Relaxed point defects in Al4TiO8 (C2/m)

Each is one defect in a periodic cell, named by the atoms that it adds and removes. Nearby atoms may have rearranged, and its site needn't be the most stable one. Unless it was free, the lattice is the bulk crystal's, which may come from another functional.

One Al vacancy (Al31O64Ti8, charge -3), loosely relaxed in r2SCAN:
103
Lattice="5.1459 -5.8694 -7.6846 -5.1459 -5.8694 7.6846 -6.5777 -5.8694 -7.6827" pbc="T T T"
Al -0.281 -10.284 -12.563
O -2.119 -10.255 -11.882
O -0.08 -8.793 -11.189
Al -1.804 -11.738 -10.503
Al -1.878 -8.803 -10.501
O -3.703 -11.739 -10.113
O -3.726 -8.791 -10.116
Al -4.625 -13.204 -9.905
Al -4.626 -10.274 -9.905
Al 1.22 -8.927 -9.929
O -1.565 -10.267 -9.44
O -1.569 -7.338 -9.445
O 0.445 -8.834 -8.354
O -5.453 -16.153 -8.34
O -5.392 -13.228 -8.312
O -5.392 -10.249 -8.312
O -5.452 -7.326 -8.339
Ti -6.531 -11.74 -7.664
Ti -0.648 -10.308 -7.713
Ti -0.784 -7.302 -7.653
O -1.804 -5.869 -7.162
O -1.9 -11.739 -7.045
O -1.877 -8.776 -7.013
O -5.746 -14.674 -5.952
O -5.746 -8.803 -5.952
O -5.839 -5.869 -6.004
O -5.685 -11.738 -5.926
O 0.136 -10.27 -5.921
O 0.131 -7.341 -5.925
Al -2.66 -11.739 -5.486
Al 3.192 -7.334 -5.46
Al 3.192 -4.405 -5.46
Al -2.651 -8.683 -5.438
O 2.268 -5.87 -5.252
O -3.548 -13.249 -5.247
O -3.548 -10.229 -5.247
O 2.293 -8.817 -5.25
O -3.621 -7.282 -5.096
O -3.622 -4.456 -5.095
Al 0.445 -8.806 -4.864
Al -5.426 -7.324 -4.876
Al 0.369 -5.87 -4.861
Al -5.363 -13.219 -4.826
Al -5.363 -10.257 -4.825
O -7.237 -13.191 -4.189
O -1.404 -11.739 -4.181
O -7.237 -10.285 -4.188
O -1.353 -8.814 -4.177
O -7.265 -7.353 -4.197
O -1.372 -5.87 -4.047
Al -3.293 -5.87 -3.842
O -5.213 -5.868 -3.632
O -5.175 -11.738 -3.499
O 0.658 -10.287 -3.492
O -5.226 -8.813 -3.504
O 0.687 -7.354 -3.484
O 0.686 -4.386 -3.484
Al -1.216 -10.258 -2.855
Al -7.025 -11.738 -2.818
Al -7.024 -8.804 -2.816
Al -1.15 -7.327 -2.802
Al -1.151 -4.413 -2.802
O -2.953 -7.282 -2.589
O -2.954 -4.457 -2.589
O -3.031 -13.249 -2.434
O -8.878 -11.739 -2.434
O -3.031 -10.228 -2.434
O -8.872 -8.817 -2.431
Al -9.807 -13.202 -2.226
Al -3.919 -11.739 -2.195
Al -9.807 -10.276 -2.226
Al -3.926 -8.681 -2.245
O -0.894 -11.74 -1.755
O -6.715 -10.27 -1.76
O -6.711 -7.341 -1.755
O -0.831 -8.806 -1.727
O -0.74 -5.87 -1.678
O -0.831 -2.934 -1.727
O -4.701 -8.774 -0.67
O -4.68 -11.738 -0.636
O -4.774 -5.869 -0.52
Ti -0.048 -11.741 -0.018
Ti -5.93 -10.305 0.032
Ti 0 -8.806 0.001
Ti -5.794 -7.3 -0.029
Ti 0 -2.936 0.001
O -1.186 -10.251 0.633
O -1.186 -1.489 0.633
O -7.023 -8.833 0.672
O -1.125 -7.326 0.659
O -1.125 -4.413 0.659
O -5.015 -10.268 1.76
O -5.01 -7.339 1.764
Al -7.797 -8.924 2.246
Al -1.918 -7.333 2.229
Al -1.918 -4.406 2.229
O -2.852 -8.792 2.435
O -2.847 -5.869 2.437
Al -4.701 -8.804 2.82
Al -4.7 -5.87 2.821
O -6.499 -8.795 3.507
O -4.488 -7.322 4.192
Al -6.362 -7.352 4.829

One Ti vacancy (Al32O64Ti7, charge -4), loosely relaxed in r2SCAN:
103
Lattice="5.1459 -5.8694 -7.6846 -5.1459 -5.8694 7.6846 -6.5777 -5.8694 -7.6827" pbc="T T T"
Al -0.286 -10.306 -12.618
O -2.116 -10.255 -11.831
O -0.067 -8.786 -11.17
Al -1.89 -11.737 -10.531
Al -1.907 -8.807 -10.538
O -3.713 -8.811 -10.157
O -3.713 -11.738 -10.113
Al -4.656 -13.211 -9.876
Al -4.656 -10.266 -9.877
Al 1.199 -8.806 -9.923
O -1.559 -10.262 -9.402
O -1.559 -7.334 -9.415
O -5.273 -15.941 -8.32
O -5.431 -13.158 -8.334
O -5.431 -10.315 -8.335
O 0.429 -8.8 -8.336
O -5.274 -7.535 -8.321
Ti -0.716 -10.271 -7.685
Ti -0.715 -7.334 -7.684
O -1.876 -11.738 -7.063
O -1.861 -8.8 -7.034
O -1.863 -5.868 -7.033
O 0.126 -10.262 -5.966
O 0.128 -7.335 -5.953
O -5.738 -14.66 -5.907
O -5.702 -11.739 -5.912
O -5.737 -8.819 -5.909
O -5.752 -5.87 -5.845
Al -2.646 -11.739 -5.476
Al 3.236 -7.338 -5.482
Al -2.668 -5.869 -5.46
Al 3.236 -4.399 -5.481
Al -2.631 -8.806 -5.446
O -3.559 -13.208 -5.257
O -3.559 -10.269 -5.256
O 2.281 -8.81 -5.209
O -3.552 -7.35 -5.229
O 2.299 -5.869 -5.238
O -3.551 -4.388 -5.229
Al -5.412 -13.214 -4.875
Al -5.412 -10.264 -4.876
Al -5.433 -7.304 -4.936
Al 0.475 -8.808 -4.83
Al 0.48 -5.869 -4.84
O -1.366 -11.739 -4.273
O -7.251 -13.19 -4.17
O -7.251 -10.285 -4.171
O -1.364 -8.788 -4.199
O -1.381 -5.868 -4.203
O -7.262 -7.35 -4.147
O -5.195 -11.737 -3.483
O 0.684 -10.257 -3.537
O -5.212 -8.816 -3.487
O 0.674 -7.321 -3.513
O 0.674 -4.416 -3.514
O -5.211 -5.864 -3.413
Al -7.053 -8.797 -2.855
Al -7.055 -11.737 -2.845
Al -1.166 -7.342 -2.81
Al -1.166 -4.393 -2.81
Al -1.145 -10.304 -2.749
O -3.026 -13.219 -2.458
O -3.026 -10.255 -2.458
O -8.858 -8.795 -2.473
O -8.874 -11.737 -2.445
O -3.018 -7.336 -2.43
O -3.018 -4.398 -2.43
Al -9.812 -13.206 -2.205
Al -3.907 -11.737 -2.226
Al -9.812 -10.268 -2.204
Al -3.946 -8.799 -2.24
Al -3.931 -5.867 -2.209
O -0.827 -11.738 -1.839
O -0.84 -8.788 -1.777
O -0.874 -5.868 -1.773
O -0.838 -2.948 -1.778
O -6.704 -10.27 -1.732
O -6.703 -7.343 -1.718
O -4.714 -11.738 -0.653
O -4.716 -8.806 -0.652
O -4.701 -5.868 -0.622
Ti -5.86 -10.272 0
Ti -0.001 -9.016 -0.001
Ti -5.86 -7.335 0
Ti 0 -5.869 -0.001
Ti -0.006 -2.721 0.001
O -1.305 -10.072 0.635
O -1.147 -7.29 0.65
O -1.148 -4.451 0.649
O -1.307 -1.665 0.634
O -7.005 -8.806 0.651
O -5.017 -10.272 1.731
O -5.018 -7.343 1.718
Al -7.776 -8.801 2.238
Al -1.921 -7.341 2.192
Al -1.921 -4.394 2.191
O -2.863 -5.868 2.429
O -2.864 -8.796 2.475
Al -4.686 -5.868 2.846
Al -4.669 -8.799 2.853
O -6.509 -8.819 3.484
O -4.463 -7.35 4.147
Al -6.292 -7.301 4.934

One interstitial O atom (Al32O65Ti8, charge -2), loosely relaxed in r2SCAN:
105
Lattice="5.1459 -5.8694 -7.6846 -5.1459 -5.8694 7.6846 -6.5777 -5.8694 -7.6827" pbc="T T T"
Al -0.216 -10.269 -12.46
O -2.078 -10.278 -11.861
O -0.012 -8.81 -11.114
Al -1.911 -11.8 -10.538
Al -1.863 -8.835 -10.483
O -3.759 -11.748 -10.188
O -3.711 -8.793 -10.116
Al -4.665 -13.206 -9.969
Al -4.62 -10.27 -9.903
Al 1.336 -8.715 -9.749
O -1.714 -10.337 -9.403
O -1.511 -7.342 -9.408
O 0.227 -9.055 -8.411
O -5.377 -16.144 -8.316
O -5.38 -13.208 -8.339
O -5.378 -10.274 -8.315
O -5.37 -7.339 -8.296
O 1.65 -7.309 -8.196
Ti -0.484 -7.332 -7.797
Ti -6.503 -14.675 -7.652
Ti -6.508 -11.739 -7.65
Ti -0.919 -10.28 -7.645
Ti -6.53 -8.789 -7.629
Ti -6.533 -5.887 -7.629
O -1.93 -11.784 -6.988
O -1.867 -8.75 -6.994
O -1.863 -5.928 -6.992
Al 2.287 -7.335 -6.509
O 0.265 -7.338 -5.975
O -5.717 -14.679 -5.901
O -5.72 -11.735 -5.9
O 0.051 -10.283 -5.928
O -5.693 -8.825 -5.918
O -5.692 -5.853 -5.92
O 2.226 -8.807 -5.47
O 2.227 -5.867 -5.465
Al 3.26 -4.467 -5.467
Al -2.634 -11.757 -5.384
Al -2.647 -8.787 -5.425
Al -2.647 -5.89 -5.426
O -3.592 -13.206 -5.282
O -3.539 -10.274 -5.199
O -3.59 -7.339 -5.183
O -3.539 -4.402 -5.2
Al -5.368 -13.205 -4.77
Al -5.362 -10.279 -4.77
Al 0.46 -8.844 -4.839
Al -5.45 -7.339 -4.801
Al 0.459 -5.833 -4.839
O -1.321 -11.722 -4.168
O -7.225 -10.269 -4.177
O -1.377 -8.79 -4.151
O -1.377 -5.889 -4.152
O -7.217 -13.211 -4.149
O -7.114 -7.338 -4.064
O 0.701 -10.267 -3.508
O 0.646 -7.337 -3.536
O 0.699 -4.412 -3.508
O -5.158 -11.743 -3.428
O -5.149 -8.866 -3.444
O -5.148 -5.815 -3.448
Al -7.06 -8.745 -2.854
O -2.936 -13.216 -2.788
Al -7.005 -11.711 -2.795
Al -1.145 -10.286 -2.795
Al -1.176 -7.341 -2.798
Al -1.146 -4.395 -2.795
O -8.908 -8.795 -2.509
O -8.856 -11.756 -2.433
O -2.952 -10.307 -2.323
O -3.003 -7.343 -2.346
O -2.954 -4.378 -2.331
Al -9.786 -13.209 -2.213
Al -9.761 -10.276 -2.219
Al -3.925 -8.847 -2.146
Al -3.923 -5.84 -2.149
Al -3.793 -11.846 -2.038
O -0.785 -11.761 -1.731
O -6.876 -10.205 -1.716
O -0.781 -8.808 -1.723
O -6.755 -7.338 -1.66
O -0.784 -5.874 -1.723
O -0.785 -2.922 -1.731
O -4.944 -11.479 -0.741
O -4.765 -8.793 -0.607
O -4.76 -5.884 -0.609
Ti -6.073 -10.251 0.041
Ti -5.854 -7.332 -0.004
O -1.097 -10.277 0.638
O -1.097 -4.401 0.638
O -1.111 -1.47 0.62
O -7.082 -8.753 0.698
O -1.093 -7.339 0.662
O -5.096 -10.263 1.755
O -4.995 -7.338 1.757
Al -1.891 -7.339 2.241
Al -1.888 -4.339 2.217
Al -7.782 -8.786 2.301
O -2.811 -8.832 2.412
O -2.81 -5.845 2.412
Al -4.657 -8.814 2.796
Al -4.657 -5.863 2.798
O -6.467 -8.827 3.515
O -4.436 -7.339 4.172
Al -6.258 -7.342 4.826

One interstitial Al atom (Al33O64Ti8, charge +3), loosely relaxed in r2SCAN:
105
Lattice="5.1459 -5.8694 -7.6846 -5.1459 -5.8694 7.6846 -6.5777 -5.8694 -7.6827" pbc="T T T"
Al -0.256 -10.285 -12.543
O -2.078 -10.272 -11.802
O -0.026 -8.795 -11.215
Al -1.878 -8.819 -10.547
Al -1.831 -11.727 -10.437
O -3.662 -11.728 -10.018
O -3.682 -8.796 -10.031
Al 1.227 -8.818 -9.965
Al -4.6 -13.207 -9.856
Al -4.617 -10.267 -9.867
O -1.394 -10.207 -9.382
O -1.494 -7.34 -9.442
O -5.44 -16.172 -8.301
O -5.443 -13.207 -8.307
O -5.449 -10.238 -8.299
O -5.502 -7.341 -8.282
O 0.688 -8.655 -8.247
Ti -0.969 -7.345 -7.725
Ti -0.604 -10.34 -7.634
Al 1.694 -7.329 -7.405
O 3.505 -7.349 -7.117
O -1.766 -11.708 -7.023
O -1.818 -8.799 -7.006
O -1.816 -5.886 -7.008
O 0.403 -7.34 -6.067
O -5.767 -14.688 -5.942
O -5.768 -11.726 -5.943
O 0.207 -10.238 -5.929
O -5.905 -8.748 -5.912
O -5.888 -5.921 -5.914
Al -2.623 -11.73 -5.465
Al -2.632 -8.805 -5.421
Al -2.632 -5.874 -5.425
Al 3.269 -4.4 -5.429
O -3.541 -13.209 -5.291
O -3.578 -10.263 -5.296
O -3.578 -7.34 -5.282
Al 3.37 -7.347 -5.31
O -3.573 -4.414 -5.295
O 2.37 -8.797 -5.194
O 2.366 -5.892 -5.22
Al -5.382 -13.207 -4.877
Al -5.408 -10.258 -4.861
Al 0.538 -8.811 -4.792
Al -5.387 -7.335 -4.816
Al 0.535 -5.87 -4.793
O -7.229 -13.21 -4.155
O -1.351 -11.726 -4.187
O -1.317 -8.774 -4.208
O -1.322 -5.903 -4.206
O -7.225 -10.279 -4.119
O -7.182 -7.335 -4.034
O -5.174 -11.761 -3.53
O 0.706 -10.273 -3.477
O -5.156 -8.817 -3.504
O 0.73 -7.338 -3.505
O -5.154 -5.863 -3.503
O 0.708 -4.408 -3.48
Al -7.022 -11.73 -2.862
Al -1.148 -10.274 -2.829
Al -6.974 -8.82 -2.751
Al -1.141 -7.339 -2.825
Al -1.153 -4.407 -2.835
O -2.979 -10.273 -2.467
O -2.97 -7.34 -2.452
O -2.982 -4.405 -2.463
O -2.972 -13.208 -2.396
O -8.828 -11.752 -2.348
Al -3.918 -11.729 -2.287
O -8.806 -8.815 -2.334
Al -9.793 -13.209 -2.163
Al -9.758 -10.278 -2.187
Al -3.888 -8.805 -2.233
Al -3.887 -5.875 -2.233
O -0.841 -11.746 -1.738
O -6.539 -10.34 -1.699
O -0.812 -8.811 -1.747
O -6.595 -7.339 -1.67
O -0.813 -5.867 -1.748
O -0.844 -2.933 -1.742
O -4.445 -11.881 -0.563
O -4.618 -8.821 -0.613
O -4.613 -5.86 -0.612
Ti 0.001 -11.674 -0.035
Ti -5.748 -10.224 0.049
Ti -0.034 -8.778 0.012
Ti -5.751 -7.34 0.039
Ti -0.033 -5.892 0.009
Ti -0.022 -2.995 -0.037
O -1.176 -10.264 0.634
O -1.169 -7.339 0.65
O -1.183 -4.416 0.636
O -6.906 -8.843 0.66
O -4.937 -10.311 1.754
O -4.969 -7.34 1.77
Al -7.765 -8.817 2.218
Al -1.918 -7.344 2.254
Al -1.881 -4.42 2.257
O -2.821 -8.818 2.475
O -2.823 -5.87 2.477
Al -4.634 -8.811 2.87
Al -4.635 -5.87 2.872
O -6.495 -8.823 3.497
O -4.454 -7.34 4.212
Al -6.291 -7.338 4.838

One interstitial Ti atom (Al32O64Ti9, charge +4), loosely relaxed in r2SCAN:
105
Lattice="5.1459 -5.8694 -7.6846 -5.1459 -5.8694 7.6846 -6.5777 -5.8694 -7.6827" pbc="T T T"
Al -0.237 -10.276 -12.546
O -2.098 -10.306 -11.827
O -0.05 -8.805 -11.197
Al -1.884 -8.805 -10.578
Al -1.868 -11.744 -10.517
O -3.669 -11.734 -10.06
O -3.668 -8.805 -10.028
Al -4.602 -13.206 -9.876
Al -4.615 -10.272 -9.853
Al 1.204 -8.804 -9.914
O -1.443 -10.257 -9.418
O -1.443 -7.354 -9.418
O -5.441 -16.17 -8.31
O -5.44 -13.175 -8.31
O -5.472 -10.239 -8.296
O -5.47 -7.369 -8.297
O 0.627 -8.805 -8.201
Ti -6.586 -17.579 -7.652
Ti -6.589 -14.67 -7.659
Ti -6.588 -11.768 -7.65
Ti -0.801 -10.272 -7.712
Ti -0.799 -7.334 -7.712
O -1.789 -11.715 -7.023
O -1.807 -8.804 -6.997
O -1.788 -5.894 -7.023
Al 1.972 -7.108 -6.676
O 0.241 -10.28 -5.953
O 0.242 -7.328 -5.953
O -5.759 -14.674 -5.93
O -5.779 -11.696 -5.914
O -5.912 -8.805 -5.891
O -5.779 -5.913 -5.915
O 2.137 -8.803 -5.662
Al -2.621 -11.739 -5.447
Al -2.629 -8.805 -5.416
Al -2.621 -5.869 -5.447
O 2.211 -5.863 -5.414
Al 3.228 -4.446 -5.442
O -3.555 -13.203 -5.289
O -3.56 -10.267 -5.284
Ti -7.749 -8.807 -5.259
O -3.559 -7.342 -5.284
O -3.555 -4.406 -5.29
Al -5.384 -13.203 -4.862
Al -5.331 -10.305 -4.792
Al 0.433 -8.804 -4.758
Al -5.331 -7.305 -4.792
Al 0.487 -5.846 -4.74
O -1.352 -11.716 -4.168
O -1.358 -8.803 -4.169
O -1.351 -5.892 -4.169
O -7.244 -13.172 -4.142
O -7.208 -10.162 -4.087
O -7.21 -7.449 -4.088
O -5.17 -11.739 -3.484
O 0.711 -10.257 -3.485
O -5.117 -8.804 -3.48
O 0.712 -7.353 -3.485
O -5.169 -5.871 -3.485
O 0.705 -4.406 -3.462
Al -1.192 -4.423 -2.862
Al -7.014 -11.735 -2.831
Al -1.166 -10.28 -2.773
Al -1.165 -7.328 -2.773
Al -6.903 -8.804 -2.601
O -2.999 -13.218 -2.448
O -8.815 -11.744 -2.375
O -2.989 -10.289 -2.403
O -2.988 -7.318 -2.404
O -2.999 -4.389 -2.45
O -8.782 -8.804 -2.345
Al -9.761 -13.207 -2.169
Al -3.911 -11.755 -2.18
Al -9.748 -10.272 -2.191
Al -3.866 -8.803 -2.189
Al -3.91 -5.853 -2.179
O -0.869 -2.935 -1.797
O -0.841 -11.766 -1.714
O -6.523 -10.348 -1.67
O -0.828 -8.805 -1.72
O -6.521 -7.26 -1.67
O -0.841 -5.842 -1.714
O -4.619 -8.804 -0.575
O -4.393 -11.919 -0.435
O -4.386 -5.682 -0.432
Ti -0.064 -2.934 -0.186
Ti -5.74 -10.245 0.106
Ti -5.745 -7.364 0.107
O -1.147 -10.282 0.646
O -6.925 -8.804 0.641
O -1.15 -7.325 0.647
O -1.376 -4.313 0.62
O -1.376 -1.558 0.621
Al -3.178 -4.635 1.003
O -5.031 -10.266 1.805
O -5.031 -7.341 1.805
Al -7.766 -8.804 2.226
Al -1.919 -7.292 2.244
O -2.936 -5.875 2.271
O -2.815 -8.804 2.47
Al -4.623 -8.803 2.909
Al -4.66 -5.892 2.945
O -6.5 -8.804 3.501
O -4.441 -7.334 4.223
Al -6.338 -7.316 4.823

O in place of one Al atom (Al31O65Ti8, charge +1), loosely relaxed in r2SCAN:
104
Lattice="5.1459 -5.8694 -7.6846 -5.1459 -5.8694 7.6846 -6.5777 -5.8694 -7.6827" pbc="T T T"
Al -0.315 -10.292 -12.541
O -2.122 -10.263 -11.836
O -0.071 -8.79 -11.177
Al -1.903 -11.739 -10.501
Al -1.902 -8.791 -10.496
O -3.718 -11.739 -10.079
O -3.715 -8.793 -10.075
Al 1.236 -8.811 -9.97
Al -4.643 -13.214 -9.89
Al -4.644 -10.265 -9.889
O -1.532 -10.263 -9.41
O -1.533 -7.313 -9.368
O -5.456 -16.142 -8.318
O -5.438 -13.211 -8.319
O -5.438 -10.267 -8.318
O 0.509 -8.826 -8.343
O -5.458 -7.335 -8.317
Ti -6.56 -11.739 -7.667
Ti -0.711 -10.315 -7.677
Ti -0.559 -7.462 -7.724
O -1.8 -8.797 -7.059
O -1.853 -11.74 -7.037
O -2.127 -5.863 -6.817
O 0.108 -7.311 -5.956
O -5.781 -14.668 -5.925
O -5.739 -11.74 -5.931
O 0.127 -10.271 -5.95
O -5.784 -8.812 -5.924
O -5.851 -5.869 -5.933
O -2.593 -5.863 -5.656
Al -2.612 -8.792 -5.487
Al 3.218 -7.34 -5.455
Al 3.217 -4.398 -5.455
Al -2.642 -11.739 -5.444
O -3.725 -7.465 -5.4
O -3.723 -4.275 -5.406
O -3.555 -13.214 -5.267
O -3.555 -10.264 -5.267
O 2.287 -8.808 -5.257
O 2.293 -5.869 -5.254
Al -5.459 -7.318 -4.857
Al -5.39 -13.211 -4.844
Al -5.39 -10.269 -4.844
Al 0.471 -8.807 -4.837
Al 0.484 -5.869 -4.835
O -1.371 -11.738 -4.184
O -1.372 -8.796 -4.192
O -7.267 -7.345 -4.151
O -7.247 -13.201 -4.145
O -7.247 -10.278 -4.144
O -1.251 -5.868 -4.089
O -5.192 -11.739 -3.497
O 0.668 -10.274 -3.502
O -5.217 -8.82 -3.492
O 0.699 -7.364 -3.509
O -5.219 -5.868 -3.524
O 0.698 -4.373 -3.508
Al -7.04 -11.738 -2.814
Al -1.174 -10.278 -2.835
Al -7.047 -8.817 -2.81
Al -1.171 -7.343 -2.841
Al -1.171 -4.395 -2.84
O -3.002 -7.333 -2.483
O -3.003 -4.406 -2.483
O -3.007 -13.199 -2.436
O -8.866 -11.739 -2.393
O -3.006 -10.279 -2.436
O -8.86 -8.816 -2.392
Al -3.909 -8.798 -2.286
Al -3.927 -5.87 -2.288
Al -9.806 -13.203 -2.204
Al -3.939 -11.738 -2.219
Al -9.805 -10.275 -2.205
O -0.85 -11.739 -1.743
O -6.678 -10.295 -1.683
O -0.848 -8.804 -1.748
O -6.677 -7.344 -1.725
O -0.833 -5.869 -1.741
O -0.849 -2.934 -1.748
O -4.632 -8.781 -0.659
O -4.699 -5.87 -0.677
O -4.728 -11.737 -0.616
Ti -0.024 -11.737 0
Ti -5.704 -10.142 -0.039
Ti -0.036 -8.806 -0.014
Ti -5.856 -7.298 0.007
Ti -0.036 -2.934 -0.013
O -1.181 -10.254 0.634
O -6.949 -8.811 0.625
O -1.181 -1.484 0.634
O -1.149 -7.331 0.655
O -1.15 -4.409 0.654
O -5.037 -10.297 1.729
O -5.02 -7.336 1.735
Al -7.755 -8.814 2.198
Al -1.919 -7.336 2.24
Al -1.918 -4.404 2.24
O -2.86 -8.8 2.428
O -2.849 -5.87 2.445
Al -4.676 -8.801 2.848
Al -4.67 -5.87 2.841
O -6.518 -8.812 3.494
O -4.479 -7.335 4.184
Al -6.321 -7.328 4.85

O in place of one Al atom (Al31O65Ti8, charge -1), loosely relaxed in r2SCAN:
104
Lattice="5.1459 -5.8694 -7.6846 -5.1459 -5.8694 7.6846 -6.5777 -5.8694 -7.6827" pbc="T T T"
Al -0.305 -10.296 -12.516
O -2.124 -10.258 -11.859
O -0.049 -8.819 -11.197
Al -1.906 -11.742 -10.488
Al -1.892 -8.801 -10.509
O -3.733 -11.739 -10.107
O -3.724 -8.792 -10.107
Al -4.652 -13.211 -9.911
Al -4.644 -10.263 -9.903
Al 1.21 -8.804 -9.908
O -1.531 -7.345 -9.462
O -1.57 -10.27 -9.43
O -5.435 -16.153 -8.333
O -5.413 -13.217 -8.323
O -5.417 -10.261 -8.32
O 0.448 -8.831 -8.34
O -5.44 -7.33 -8.326
Ti -6.57 -14.679 -7.685
Ti -6.546 -11.739 -7.667
Ti -0.684 -10.252 -7.703
Ti -0.77 -7.286 -7.672
O -1.804 -5.867 -7.227
O -1.838 -11.741 -7.051
O -1.853 -8.818 -7.052
O -5.705 -14.701 -5.945
O -5.701 -11.748 -5.942
O 0.133 -10.274 -5.945
O -5.777 -8.813 -5.941
O 0.118 -7.335 -5.941
O -5.828 -5.862 -5.935
Al -2.633 -11.74 -5.488
Al -2.627 -8.743 -5.478
Al 3.207 -7.337 -5.468
Al 3.209 -4.399 -5.469
O -3.535 -13.242 -5.267
O -3.547 -10.252 -5.272
O 2.293 -8.81 -5.26
O -3.698 -7.385 -5.309
O 2.285 -5.867 -5.265
O -3.606 -4.432 -5.241
Al -5.365 -13.224 -4.853
Al 0.456 -8.796 -4.87
Al -5.444 -7.329 -4.855
Al 0.439 -5.861 -4.897
O -2.877 -5.792 -4.886
Al -5.373 -10.27 -4.85
O -7.226 -13.209 -4.195
O -1.381 -11.737 -4.186
O -7.238 -10.288 -4.191
O -1.378 -8.789 -4.179
O -7.268 -7.344 -4.177
O -1.293 -5.83 -4.044
O -5.172 -11.743 -3.519
O 0.661 -10.273 -3.509
O -5.211 -8.808 -3.51
O 0.67 -7.342 -3.503
O -5.241 -5.867 -3.511
O 0.685 -4.378 -3.496
Al -7.028 -11.741 -2.836
Al -1.184 -10.267 -2.847
Al -7.039 -8.809 -2.828
Al -1.172 -7.336 -2.815
Al -1.161 -4.391 -2.798
O -3.003 -13.21 -2.446
O -8.869 -11.741 -2.435
O -3.005 -10.264 -2.449
O -8.876 -8.813 -2.432
O -2.997 -7.343 -2.445
O -2.993 -4.392 -2.432
Al -3.922 -5.868 -2.294
Al -9.804 -13.201 -2.22
Al -3.923 -11.738 -2.222
Al -9.802 -10.278 -2.229
Al -3.942 -8.801 -2.237
O -6.682 -10.266 -1.778
O -0.849 -11.734 -1.745
O -0.824 -8.807 -1.739
O -6.715 -7.342 -1.746
O -0.813 -5.873 -1.695
O -0.832 -2.923 -1.734
O -4.697 -8.775 -0.663
O -4.703 -5.87 -0.698
O -4.664 -11.739 -0.646
Ti -0.013 -11.74 -0.004
Ti -5.904 -10.325 0.004
Ti -5.825 -7.35 -0.023
Ti -0.003 -2.932 0.005
O -1.162 -10.252 0.634
O -7.002 -8.796 0.624
O -1.141 -4.416 0.644
O -1.169 -1.476 0.632
O -1.121 -7.343 0.658
O -5.024 -10.258 1.742
O -5.017 -7.336 1.741
Al -7.735 -8.854 2.205
Al -1.917 -7.335 2.227
Al -1.921 -4.405 2.223
O -2.849 -8.796 2.428
O -2.849 -5.872 2.426
Al -4.68 -8.807 2.824
Al -4.686 -5.87 2.819
O -6.516 -8.81 3.513
O -4.482 -7.329 4.18
Al -6.328 -7.332 4.842

O in place of one Al atom (Al31O65Ti8, charge -3), loosely relaxed in r2SCAN:
104
Lattice="5.1459 -5.8694 -7.6846 -5.1459 -5.8694 7.6846 -6.5777 -5.8694 -7.6827" pbc="T T T"
Al -0.294 -10.324 -12.477
O -2.072 -10.041 -11.946
O -0.06 -8.778 -11.185
Al -1.978 -8.72 -10.645
O -3.818 -8.732 -10.22
O -3.83 -11.742 -10.104
Al -4.648 -13.188 -9.934
Al -4.624 -10.274 -9.94
Al 1.189 -8.82 -9.907
O -0.994 -10.898 -9.46
O -1.6 -7.296 -9.463
O -1.978 -9.882 -9.216
O -5.445 -10.256 -8.353
O -5.451 -16.16 -8.336
O -5.447 -13.232 -8.343
O 0.412 -8.789 -8.341
O -5.449 -7.32 -8.33
Ti -6.567 -14.678 -7.668
Ti -6.552 -11.738 -7.715
Ti -0.709 -10.271 -7.726
Ti -6.566 -8.799 -7.675
Ti -0.781 -7.314 -7.688
Ti 5.089 -5.87 -7.667
O -1.857 -11.758 -7.058
O -1.834 -8.773 -6.984
O -1.89 -5.886 -7.025
O -5.705 -14.663 -5.977
O -5.708 -11.749 -5.977
O -5.697 -8.844 -5.998
O 0.12 -7.338 -5.952
O -5.829 -5.878 -5.964
O 0.103 -10.291 -5.939
Al -2.617 -11.76 -5.49
Al -2.649 -8.823 -5.455
O -3.592 -7.383 -5.353
Al 3.243 -7.36 -5.423
Al -2.705 -5.884 -5.443
Al 3.235 -4.404 -5.427
O -3.553 -13.217 -5.269
O -3.553 -10.305 -5.285
O 2.267 -8.825 -5.276
O 2.309 -5.884 -5.26
O -3.594 -4.384 -5.325
Al -5.38 -13.211 -4.875
Al -5.376 -10.286 -4.871
Al 0.439 -8.815 -4.882
Al 0.459 -5.889 -4.857
Al -5.423 -7.331 -4.814
O -7.195 -7.586 -4.28
O -7.257 -13.152 -4.231
O -1.404 -11.745 -4.178
O -7.242 -10.325 -4.209
O -1.404 -8.822 -4.17
O -1.422 -5.891 -4.171
O -4.918 -5.919 -3.715
O -5.186 -11.762 -3.537
O 0.642 -10.28 -3.511
O -5.139 -8.887 -3.549
O 0.634 -7.369 -3.524
O 0.633 -4.398 -3.523
Al -7.059 -11.72 -2.859
Al -7.042 -8.797 -2.888
Al -1.195 -10.284 -2.832
Al -1.202 -7.358 -2.826
Al -1.198 -4.411 -2.829
O -8.906 -11.718 -2.452
O -3.023 -13.221 -2.433
O -3.015 -10.302 -2.437
O -8.881 -8.811 -2.436
O -3.013 -7.374 -2.417
O -3.02 -4.41 -2.402
Al -9.865 -13.164 -2.239
Al -3.959 -11.757 -2.227
Al -9.829 -10.254 -2.232
Al -3.953 -8.832 -2.207
Al -3.986 -5.893 -2.232
O -6.692 -10.299 -1.772
O -0.867 -11.752 -1.747
O -0.842 -8.825 -1.743
O -6.511 -7.611 -1.672
O -0.839 -5.883 -1.749
O -0.847 -2.94 -1.746
O -4.729 -11.772 -0.656
O -4.601 -8.925 -0.577
O -4.486 -5.995 -0.522
Ti -5.827 -7.294 -0.09
Ti -5.863 -10.231 -0.016
O -1.179 -10.264 0.636
O -6.999 -8.848 0.645
O -1.146 -7.335 0.631
O -1.143 -4.42 0.639
O -1.181 -1.49 0.633
O -5.05 -10.313 1.75
O -5.067 -7.377 1.774
Al -7.782 -8.82 2.198
Al -1.958 -7.348 2.184
Al -1.935 -4.413 2.209
O -2.886 -8.812 2.39
O -2.872 -5.878 2.413
Al -4.711 -8.83 2.809
Al -4.712 -5.897 2.796
O -6.561 -8.826 3.515
O -4.531 -7.317 4.176
Al -6.347 -7.35 4.849
